Relaxed structures from a DFT study of these cases:
- a Si vacancy with added 2 H near the interface of Si3N4 on Si(001)
- a Si vacancy near the interface of Si3N4 on Si(001)

They can include metastable forms and reference structures, such as a clean host or a free molecule. Learned potentials proposed many of the starting structures, and made any amorphous part.

A periodic cell (H18N72Si162, charge +1, net moment 1 μB), relaxed in r2SCAN:
252
Lattice="11.5491 0 0 0 11.5491 0 0.5542 0.4135 28.1478" pbc="T T T"
N 6.86 3.528 0.028
N 11.401 5.029 0.096
Si 6.565 8.95 0.052
N 6.557 10.638 0.128
H 0.101 5.995 0.273
N 4.037 3.934 0.466
N 4.157 0.222 0.581
Si 9.716 0.453 0.804
Si 9.923 4.555 0.983
Si 9.72 8.463 0.973
Si 2.48 3.458 1.148
Si 5.64 3.794 1.214
Si 2.548 11.516 1.244
Si 2.813 7.719 1.325
Si 5.646 11.411 1.42
Si 5.21 7.828 1.546
Si 9.968 2.364 2.221
Si 2.125 5.657 2.341
Si 9.769 6.386 2.378
Si 5.884 5.801 2.507
Si 9.632 10.197 2.488
Si 5.993 1.913 2.579
Si 2.162 9.628 2.578
Si 2.266 1.802 2.708
Si 5.717 9.668 2.934
Si 8.038 2.154 3.726
Si 0.185 6.045 3.697
Si 0.2 2.14 3.791
Si 7.872 6.039 3.768
Si 0.098 9.868 3.771
Si 3.965 5.76 3.884
Si 7.827 9.832 3.958
Si 4.146 1.92 4.056
Si 3.839 9.719 4.222
Si 0.182 4.101 5.109
Si 7.93 4.071 5.116
Si 0.167 7.905 5.144
Si 0.165 0.212 5.191
Si 7.894 0.258 5.223
Si 7.853 7.865 5.244
Si 4.047 3.917 5.298
Si 3.948 7.682 5.317
Si 4.004 0.109 5.491
Si 9.829 4.053 6.516
Si 9.81 0.166 6.596
Si 2.063 4.018 6.559
Si 6.02 4.018 6.556
Si 2.021 7.824 6.613
Si 5.929 7.816 6.598
Si 9.81 7.824 6.557
Si 2.011 0.187 6.684
Si 6.013 0.171 6.679
Si 9.814 2.144 7.904
Si 9.806 9.742 7.929
Si 2.039 2.139 7.977
Si 5.977 2.133 7.971
Si 2.055 5.91 7.963
Si 5.966 5.91 7.962
Si 9.816 5.922 7.966
Si 2.065 9.748 7.964
Si 5.971 9.736 7.962
Si 4.008 2.135 9.283
Si 7.913 2.14 9.3
Si 11.685 2.139 9.335
Si 4.008 5.928 9.291
Si 7.872 5.917 9.332
Si 7.891 9.712 9.315
Si 11.709 9.717 9.331
Si 4.018 9.753 9.289
Si 11.731 5.9 9.365
Si 4.017 0.162 10.574
Si 7.912 0.162 10.554
Si 11.698 11.702 10.582
Si 3.996 4.037 10.686
Si 7.86 4.026 10.739
Si 4.014 7.828 10.686
Si 7.874 7.807 10.733
Si 11.739 7.808 10.75
Si 11.736 4.018 10.771
Si 5.982 0.188 11.859
Si 2.075 11.72 11.898
Si 9.797 11.657 11.94
Si 2.144 4.018 12.141
Si 5.88 4.016 12.085
Si 9.794 4.055 12.089
Si 2.139 7.828 12.128
Si 5.913 7.81 12.085
Si 9.802 7.758 12.096
Si 9.797 2.039 13.249
Si 5.958 9.868 13.244
Si 5.821 2.007 13.333
Si 9.818 9.743 13.321
Si 2.118 9.877 13.327
Si 2.162 1.991 13.371
Si 5.883 5.895 13.536
Si 2.136 5.918 13.586
Si 9.807 5.9 13.594
Si 7.83 2.032 14.498
Si 4.079 10.378 14.546
Si 11.715 2.014 14.576
Si 7.868 9.68 14.617
Si 11.73 9.76 14.684
Si 3.997 1.575 14.85
Si 7.807 5.828 14.907
Si 11.769 5.917 14.989
Si 4.029 5.965 15.042
Si 7.963 11.683 15.804
Si 4.117 8.433 15.907
Si 11.613 11.709 15.969
Si 7.865 3.727 16.075
Si 11.731 3.777 16.092
Si 7.802 7.851 16.13
Si 11.846 7.984 16.237
Si 3.983 3.447 16.586
H 9.611 9.801 17.126
Si 9.708 0.683 17.313
Si 9.803 3.159 17.283
Si 9.754 8.316 17.314
Si 1.895 0.292 17.425
Si 5.919 8.514 17.396
Si 2.365 8.716 17.373
Si 6.522 11.655 17.558
Si 6.195 3.174 17.651
Si 1.782 3.255 17.758
N 6.112 10.132 18.154
N 2.11 10.296 18.234
N 6.407 1.498 18.517
N 1.499 1.623 18.528
N 2.785 7.448 18.504
N 5.633 7.426 18.709
N 9.807 3.992 18.875
N 6.658 4.296 18.941
N 1.341 4.506 18.94
H 11.603 7.197 18.886
H 6.458 6.927 19.027
H 6.064 10.041 19.169
N 4.025 5.096 19.413
Si 4.18 6.833 19.38
N 11.14 9.904 19.441
Si 1.379 7.349 19.513
Si 9.925 11.159 19.452
Si 9.821 8.726 19.626
Si 8.235 4.063 19.685
Si 11.334 4.249 19.769
Si 1.255 10.169 19.795
Si 0.732 1.365 20.118
Si 5.367 4.285 20.171
N 8.76 10.086 20.152
N 10.628 0.866 20.309
Si 6.457 1.682 20.288
Si 2.481 4.893 20.251
N 1.676 8.747 20.519
H 10.003 1.629 20.551
N 7.846 2.627 20.651
N 5.11 2.68 20.684
N 0.491 2.935 20.684
N 1.771 6.345 20.789
N 1.58 11.539 20.834
H 3.991 10.241 20.894
N 9.282 7.761 20.981
N 8.396 5.06 21.089
N 4.183 7.175 21.168
N 10.96 5.088 21.269
H 6.036 8.49 21.311
N 6.005 0.553 21.534
Si 2.6 7.733 21.519
N 5.781 5.081 21.65
H 6.546 5.743 21.605
Si 8.338 9.21 21.606
Si 9.602 6.162 21.688
N 6.605 9.231 21.72
N 3.097 4.374 21.801
N 3.987 10.402 21.902
Si 8.307 3.612 22.021
Si 11.253 3.518 22.069
Si 4.88 1.793 22.168
Si 4.295 5.697 22.209
Si 5.696 10.569 22.322
Si 2.649 11.476 22.253
N 3.169 1.579 22.366
N 9.791 2.806 22.404
H 11.594 8.796 22.518
Si 2.507 3.114 22.84
H 11.027 11.564 22.806
N 11.307 7.973 23.037
N 2.416 8.084 23.103
N 0.826 3.05 23.228
N 8.964 9.538 23.231
N 9.295 6.419 23.421
N 7.986 3.816 23.725
N 5.443 2.035 23.818
Si 9.822 8.087 23.836
N 2.099 10.839 23.818
N 10.894 11.521 23.817
N 8.224 0.948 23.858
Si 9.105 2.419 23.921
N 4.229 5.948 23.91
Si 1.108 7.429 23.922
N 6.05 10.825 24.022
N 1.364 5.787 24.081
Si 9.229 11.082 24.183
H 4.437 7.91 24.263
Si 2.673 9.245 24.32
N 3.092 3.534 24.372
Si 6.591 0.884 24.455
H 0.608 5.278 24.533
Si 8.396 5.334 24.493
Si 2.831 5.207 24.747
N 4.307 8.823 24.691
Si 0.799 11.54 24.785
Si 11.986 2.745 24.851
N 7.047 6.309 24.89
Si 5.502 5.642 25.023
N 10.279 2.511 25.085
Si 4.47 2.798 25.076
N 1.406 8.43 25.318
Si 5.559 9.766 25.305
N 1.297 1.486 25.537
N 10.101 8.398 25.556
N 5.243 4.141 25.794
N 11.95 4.091 25.903
N 8.809 10.837 25.857
N 9.12 4.891 26.02
N 6.579 1.012 26.196
N 11.892 10.709 26.154
N 3.928 1.731 26.317
Si 10.311 3.728 26.26
N 6.984 8.841 26.287
Si 11.669 9.031 26.267
Si 8.822 9.226 26.359
N 2.816 5.341 26.486
Si 6.77 7.078 26.452
N 4.745 10.579 26.532
N 5.193 6.522 26.569
Si 2.309 1.716 26.947
Si 5.038 0.634 27.009
H 4.039 10.039 27.014
Si 8.005 11.939 27.039
Si 4.443 5.065 27.074
Si 1.419 4.578 27.163
H 10.271 3.257 27.642
Si 8.583 5.084 27.69
N 7.789 6.583 27.697
Si 12.002 11.07 27.833
N 9.042 1.327 27.903
N 2.058 3.182 27.939
H 2.985 8.316 28.042
N 11.61 9.238 28.032
N 2.04 11.881 27.999
H 7.758 2.974 28.123
H 8.383 7.312 28.083
N 8.847 9 28.067

A periodic cell (H18N72Si162, charge +2), relaxed in r2SCAN:
252
Lattice="11.5491 0 0 0 11.5491 0 0.5542 0.4135 28.1478" pbc="T T T"
N 6.863 3.528 0.029
N 11.404 5.03 0.097
Si 6.567 8.951 0.057
N 6.559 10.639 0.129
H 0.104 5.996 0.274
N 4.04 3.934 0.468
N 4.159 0.224 0.584
Si 9.719 0.453 0.806
Si 9.927 4.555 0.984
Si 9.722 8.462 0.977
Si 2.483 3.458 1.15
Si 5.644 3.794 1.215
Si 2.55 11.516 1.246
Si 2.814 7.719 1.323
Si 5.648 11.413 1.422
Si 5.21 7.828 1.547
Si 9.971 2.365 2.22
Si 2.125 5.657 2.339
Si 9.769 6.386 2.378
Si 5.886 5.802 2.506
Si 9.633 10.199 2.489
Si 5.996 1.914 2.58
Si 2.163 9.627 2.576
Si 2.268 1.802 2.709
Si 5.718 9.669 2.934
Si 8.041 2.155 3.724
Si 0.185 6.045 3.695
Si 0.201 2.14 3.791
Si 7.872 6.04 3.766
Si 0.099 9.869 3.769
Si 3.965 5.76 3.881
Si 7.828 9.833 3.955
Si 4.148 1.921 4.054
Si 3.838 9.72 4.22
Si 0.181 4.103 5.107
Si 7.93 4.073 5.112
Si 0.166 7.907 5.14
Si 0.164 0.212 5.189
Si 7.894 0.259 5.219
Si 7.853 7.867 5.24
Si 4.046 3.918 5.295
Si 3.947 7.682 5.312
Si 4.004 0.109 5.488
Si 6.019 4.019 6.55
Si 9.826 4.056 6.514
Si 9.808 0.165 6.592
Si 2.062 4.019 6.554
Si 2.021 7.826 6.607
Si 5.928 7.819 6.591
Si 9.809 7.827 6.552
Si 2.011 0.188 6.68
Si 6.013 0.172 6.674
Si 9.809 2.144 7.897
Si 9.803 9.743 7.926
Si 2.037 2.141 7.971
Si 5.975 2.134 7.964
Si 2.055 5.913 7.956
Si 5.965 5.913 7.952
Si 9.811 5.928 7.96
Si 2.065 9.748 7.958
Si 5.97 9.737 7.955
Si 4.007 2.136 9.275
Si 7.908 2.141 9.294
Si 11.681 2.141 9.326
Si 4.009 5.932 9.28
Si 7.865 5.924 9.326
Si 7.886 9.713 9.311
Si 11.709 9.718 9.324
Si 4.018 9.755 9.282
Si 11.729 5.905 9.354
Si 4.015 0.164 10.565
Si 7.907 0.163 10.551
Si 11.694 0.155 10.572
Si 3.998 4.042 10.673
Si 7.856 4.03 10.726
Si 4.016 7.83 10.679
Si 7.865 7.812 10.733
Si 11.736 7.81 10.742
Si 11.729 4.023 10.755
Si 2.073 0.174 11.887
Si 5.974 0.189 11.857
Si 9.796 11.658 11.93
Si 2.138 4.03 12.115
Si 5.88 4.024 12.073
Si 9.788 4.063 12.072
Si 2.143 7.825 12.117
Si 5.902 7.815 12.094
Si 9.798 7.756 12.085
Si 9.787 2.046 13.227
Si 2.169 2.008 13.342
Si 5.837 2.016 13.321
Si 9.806 9.741 13.304
Si 2.118 9.878 13.312
Si 5.954 9.881 13.256
Si 5.885 5.893 13.537
Si 2.129 5.915 13.575
Si 9.799 5.901 13.583
Si 7.836 2.034 14.5
Si 11.718 2.062 14.533
Si 7.87 9.678 14.619
Si 4.059 10.359 14.561
Si 11.726 9.729 14.656
Si 4.002 1.635 14.823
Si 7.808 5.83 14.908
Si 4.02 5.946 15.029
Si 11.761 5.919 14.972
Si 7.98 11.68 15.801
Si 4.112 8.409 15.91
Si 11.572 11.72 15.857
Si 7.867 3.728 16.075
Si 11.723 3.79 16.085
Si 7.8 7.851 16.133
Si 11.827 7.972 16.232
Si 3.992 3.488 16.593
H 9.622 9.807 17.132
Si 9.727 0.69 17.322
Si 9.806 3.166 17.285
Si 9.746 8.32 17.323
Si 5.917 8.509 17.399
Si 2.34 8.677 17.356
Si 1.657 11.775 17.483
Si 6.546 11.649 17.567
Si 6.205 3.177 17.654
Si 1.78 3.281 17.739
N 6.107 10.132 18.15
N 2.048 10.286 18.217
N 6.417 1.497 18.511
N 1.481 1.607 18.503
N 2.777 7.44 18.504
N 5.627 7.431 18.715
N 9.812 3.99 18.875
N 6.662 4.296 18.94
N 1.344 4.502 18.94
H 11.603 7.203 18.895
H 6.461 6.991 19.09
H 6.028 10.044 19.164
N 4.026 5.092 19.409
Si 4.179 6.829 19.386
Si 1.38 7.341 19.527
N 11.136 9.898 19.47
Si 9.926 11.155 19.474
Si 9.809 8.722 19.637
Si 8.237 4.063 19.688
Si 11.335 4.249 19.773
Si 1.242 10.158 19.837
Si 0.737 1.363 20.144
Si 5.37 4.282 20.172
N 8.753 10.089 20.157
N 10.633 0.87 20.312
Si 6.461 1.68 20.291
Si 2.488 4.886 20.257
N 1.695 8.739 20.525
H 10.011 1.631 20.572
N 7.852 2.624 20.647
N 5.112 2.676 20.679
N 0.505 2.936 20.685
N 1.775 6.337 20.796
N 1.588 11.537 20.841
H 3.998 10.248 20.901
N 9.274 7.758 20.982
N 8.402 5.057 21.09
N 4.189 7.167 21.17
N 10.964 5.087 21.268
H 6.026 8.47 21.357
N 6.009 0.55 21.533
Si 2.61 7.722 21.533
N 5.787 5.076 21.648
H 6.556 5.733 21.609
Si 8.333 9.207 21.619
Si 9.604 6.161 21.695
N 6.602 9.231 21.718
N 3.106 4.366 21.801
N 3.992 10.4 21.909
Si 8.313 3.608 22.023
Si 11.26 3.519 22.075
Si 4.886 1.792 22.172
Si 4.304 5.688 22.216
Si 5.7 10.569 22.33
Si 2.662 11.474 22.275
N 3.174 1.578 22.366
N 9.798 2.8 22.398
H 11.599 8.815 22.553
Si 2.514 3.112 22.849
H 11.032 11.556 22.811
N 11.31 7.971 23.038
N 2.419 8.081 23.112
N 0.833 3.047 23.229
N 8.968 9.535 23.234
N 9.3 6.417 23.423
N 7.995 3.814 23.722
N 5.448 2.035 23.818
Si 9.827 8.084 23.844
N 2.103 10.835 23.826
N 10.898 11.515 23.821
N 8.228 0.946 23.857
Si 9.111 2.415 23.921
N 4.235 5.945 23.912
Si 1.109 7.426 23.93
N 6.054 10.825 24.026
N 1.368 5.783 24.08
Si 9.232 11.081 24.189
H 4.443 7.907 24.27
Si 2.677 9.24 24.333
N 3.098 3.534 24.376
Si 6.596 0.884 24.46
H 0.615 5.275 24.541
Si 8.4 5.331 24.498
N 4.313 8.821 24.694
Si 2.836 5.207 24.752
Si 0.801 11.539 24.794
Si 11.992 2.744 24.855
N 7.052 6.308 24.889
Si 5.508 5.64 25.028
N 10.286 2.511 25.083
Si 4.476 2.797 25.081
N 1.407 8.427 25.323
Si 5.565 9.764 25.312
N 1.303 1.485 25.538
N 10.103 8.398 25.56
N 5.249 4.14 25.797
N 11.954 4.091 25.904
N 8.811 10.837 25.86
N 9.124 4.888 26.021
N 6.583 1.014 26.198
N 11.895 10.708 26.159
N 3.932 1.73 26.319
Si 10.315 3.726 26.263
N 6.987 8.841 26.289
Si 11.671 9.03 26.275
Si 8.824 9.226 26.364
N 2.82 5.342 26.488
Si 6.775 7.079 26.454
N 4.747 10.579 26.533
N 5.198 6.521 26.57
Si 5.042 0.634 27.012
Si 2.313 1.716 26.95
H 4.047 10.037 27.023
Si 8.008 11.94 27.043
Si 4.447 5.065 27.078
Si 1.422 4.579 27.166
H 10.274 3.253 27.642
Si 8.587 5.083 27.692
N 7.796 6.583 27.697
Si 12.006 11.07 27.839
N 9.046 1.328 27.905
N 2.062 3.183 27.94
H 2.989 8.317 28.04
N 11.613 9.237 28.038
N 2.043 11.881 28.001
H 7.76 2.974 28.122
H 8.388 7.312 28.086
N 8.849 9.002 28.071

A periodic cell (H18N72Si162, charge -2, net moment 2 μB), relaxed in r2SCAN:
252
Lattice="11.5491 0 0 0 11.5491 0 0.5542 0.4135 28.1478" pbc="T T T"
N 6.865 3.537 0.024
Si 6.569 8.953 0.042
N 11.404 5.033 0.078
N 6.566 10.64 0.122
H 0.125 5.989 0.278
N 4.042 3.939 0.457
N 4.164 0.226 0.571
Si 9.719 0.461 0.793
Si 9.929 4.566 0.976
Si 9.724 8.469 0.967
Si 2.483 3.469 1.14
Si 5.644 3.807 1.21
Si 2.554 11.527 1.239
Si 2.82 7.739 1.326
Si 5.654 11.421 1.412
Si 5.215 7.844 1.545
Si 9.971 2.378 2.214
Si 2.131 5.677 2.341
Si 9.774 6.397 2.371
Si 5.886 5.817 2.506
Si 9.635 10.212 2.475
Si 5.994 1.929 2.577
Si 2.169 9.65 2.58
Si 2.27 1.819 2.703
Si 5.722 9.688 2.93
Si 8.038 2.181 3.724
Si 0.189 6.072 3.697
Si 0.204 2.168 3.787
Si 7.876 6.063 3.766
Si 0.102 9.901 3.766
Si 3.969 5.787 3.889
Si 7.831 9.864 3.952
Si 4.147 1.948 4.057
Si 3.846 9.749 4.224
Si 0.184 4.131 5.112
Si 7.933 4.099 5.119
Si 0.168 7.941 5.138
Si 0.166 0.245 5.191
Si 7.895 0.289 5.222
Si 7.858 7.899 5.236
Si 4.048 3.946 5.306
Si 3.952 7.715 5.325
Si 4.007 0.14 5.496
Si 9.831 4.092 6.524
Si 9.811 0.21 6.596
Si 2.062 4.054 6.569
Si 6.024 4.054 6.565
Si 2.017 7.864 6.614
Si 5.94 7.855 6.6
Si 9.812 7.874 6.55
Si 2.011 0.224 6.688
Si 6.017 0.208 6.685
Si 9.813 2.183 7.917
Si 9.808 9.793 7.928
Si 2.038 2.175 7.988
Si 5.98 2.169 7.983
Si 2.049 5.955 7.97
Si 5.975 5.955 7.968
Si 9.815 5.978 7.958
Si 2.061 9.788 7.972
Si 5.98 9.775 7.97
Si 4.009 2.182 9.295
Si 7.914 2.183 9.321
Si 4.01 5.989 9.287
Si 7.886 5.972 9.341
Si 4.021 9.799 9.289
Si 7.903 9.77 9.326
Si 11.701 9.778 9.341
Si 11.684 2.185 9.353
Si 11.715 5.957 9.368
Si 4.02 0.2 10.579
Si 7.901 0.209 10.592
Si 11.709 0.205 10.618
Si 4.002 4.105 10.675
Si 7.868 4.082 10.747
Si 4.017 7.885 10.697
Si 7.873 7.87 10.744
Si 11.729 4.077 10.775
Si 11.73 7.869 10.754
Si 2.098 0.279 11.932
Si 5.961 0.297 11.896
Si 9.799 11.707 11.974
Si 2.139 4.086 12.119
Si 5.893 4.08 12.069
Si 9.797 4.061 12.116
Si 9.797 7.797 12.118
Si 2.125 7.905 12.128
Si 5.917 7.9 12.105
Si 5.627 2.123 13.335
Si 9.799 2.062 13.332
Si 9.795 9.78 13.349
Si 2.113 9.955 13.339
Si 5.94 9.966 13.286
Si 2.389 2.112 13.369
Si 5.861 5.973 13.518
Si 9.804 5.916 13.609
Si 2.169 5.994 13.565
Si 0.308 2.026 14.543
Si 7.713 2.015 14.477
Si 4.046 10.378 14.641
Si 7.85 9.767 14.662
Si 11.722 9.8 14.694
Si 7.78 5.836 14.904
Si 11.798 5.913 14.975
Si 4.033 6.056 15.06
Si 4.117 8.415 15.887
Si 7.821 11.736 15.923
Si 11.674 11.739 15.999
Si 7.826 3.708 16.064
Si 11.78 3.761 16.096
Si 7.756 7.87 16.113
Si 11.852 7.98 16.218
Si 4.014 0.666 16.3
Si 3.999 3.119 16.614
H 9.614 9.784 17.14
Si 9.804 3.156 17.235
Si 9.696 0.685 17.251
Si 9.737 8.29 17.271
Si 5.887 8.528 17.431
Si 2.373 8.678 17.378
Si 1.985 11.761 17.445
Si 6.031 11.666 17.451
Si 6.183 3.09 17.68
Si 1.827 3.18 17.779
N 6.078 10.088 18.22
N 2.102 10.213 18.286
N 1.502 1.549 18.545
N 6.433 1.456 18.538
N 2.774 7.417 18.531
H 6.324 6.563 18.63
N 5.652 7.326 18.678
N 9.81 3.973 18.863
N 6.664 4.28 18.946
H 11.588 7.15 18.888
H 6.838 10.039 18.909
N 1.355 4.453 18.957
N 4.033 5.072 19.436
Si 4.185 6.801 19.367
N 11.112 9.881 19.45
Si 9.899 11.146 19.387
Si 1.362 7.308 19.52
Si 9.811 8.694 19.583
Si 8.24 4.039 19.672
Si 11.336 4.207 19.751
Si 1.226 10.119 19.798
Si 0.702 1.309 20.096
N 8.716 10.045 20.09
Si 5.382 4.261 20.167
Si 2.488 4.864 20.245
N 10.594 0.807 20.331
Si 6.471 1.647 20.256
H 9.978 1.594 20.506
N 1.615 8.699 20.555
N 7.847 2.613 20.664
N 5.129 2.664 20.701
N 0.461 2.879 20.677
N 1.763 6.305 20.799
H 4.007 10.216 20.881
N 1.553 11.492 20.851
N 9.31 7.752 20.983
N 8.402 5.047 21.084
H 6.127 8.642 21.052
N 4.171 7.157 21.165
N 10.964 5.058 21.262
N 6.019 0.538 21.546
Si 2.587 7.697 21.513
H 6.522 5.766 21.569
Si 8.353 9.202 21.578
N 5.793 5.067 21.655
Si 9.609 6.142 21.667
N 3.098 4.352 21.809
N 6.626 9.192 21.752
N 3.995 10.381 21.889
Si 8.299 3.605 22.012
Si 11.25 3.49 22.052
Si 4.892 1.773 22.155
Si 4.3 5.684 22.186
Si 2.651 11.453 22.227
Si 5.709 10.55 22.3
N 3.176 1.553 22.369
N 9.785 2.806 22.421
H 11.605 8.72 22.427
Si 2.51 3.089 22.829
H 11.033 11.563 22.796
N 11.32 7.97 23.047
N 2.426 8.063 23.106
N 0.826 3.034 23.223
N 8.973 9.539 23.219
N 9.299 6.413 23.412
N 7.979 3.812 23.73
N 5.445 2.021 23.819
Si 9.826 8.084 23.814
N 2.112 10.825 23.817
N 10.903 11.521 23.808
N 8.228 0.942 23.863
Si 9.099 2.42 23.921
N 4.232 5.933 23.9
Si 1.115 7.421 23.921
N 6.06 10.806 24.013
N 1.367 5.778 24.081
H 4.449 7.913 24.238
Si 9.238 11.077 24.168
Si 2.678 9.232 24.309
Si 6.591 0.869 24.439
N 3.09 3.517 24.37
H 0.604 5.261 24.506
Si 8.401 5.331 24.478
Si 2.837 5.192 24.728
N 4.309 8.808 24.699
Si 11.983 2.733 24.84
Si 0.811 11.53 24.77
N 7.051 6.303 24.888
Si 5.504 5.633 25.007
N 10.276 2.5 25.091
Si 4.474 2.788 25.063
N 1.414 8.418 25.323
Si 5.562 9.759 25.293
N 1.298 1.479 25.534
N 10.104 8.393 25.546
N 5.247 4.134 25.786
N 11.951 4.079 25.898
N 8.82 10.832 25.85
N 9.127 4.893 26.014
N 11.901 10.705 26.144
N 6.583 1.001 26.186
N 3.932 1.726 26.313
Si 10.313 3.725 26.254
N 6.988 8.837 26.284
Si 11.673 9.027 26.255
Si 8.828 9.221 26.348
Si 6.772 7.073 26.442
N 2.82 5.334 26.473
N 4.754 10.571 26.528
N 5.197 6.516 26.562
Si 2.313 1.715 26.936
Si 5.043 0.629 26.999
H 4.036 10.036 26.999
Si 8.011 11.936 27.025
Si 1.423 4.576 27.149
Si 4.447 5.06 27.061
H 10.271 3.268 27.641
Si 8.592 5.089 27.681
N 7.793 6.585 27.69
Si 12.006 11.073 27.821
N 9.042 1.33 27.892
N 2.064 3.183 27.931
H 2.995 8.341 28.043
N 11.611 9.242 28.024
N 2.046 11.883 27.993
H 7.757 2.982 28.118
H 8.384 7.316 28.075
N 8.85 9.001 28.059
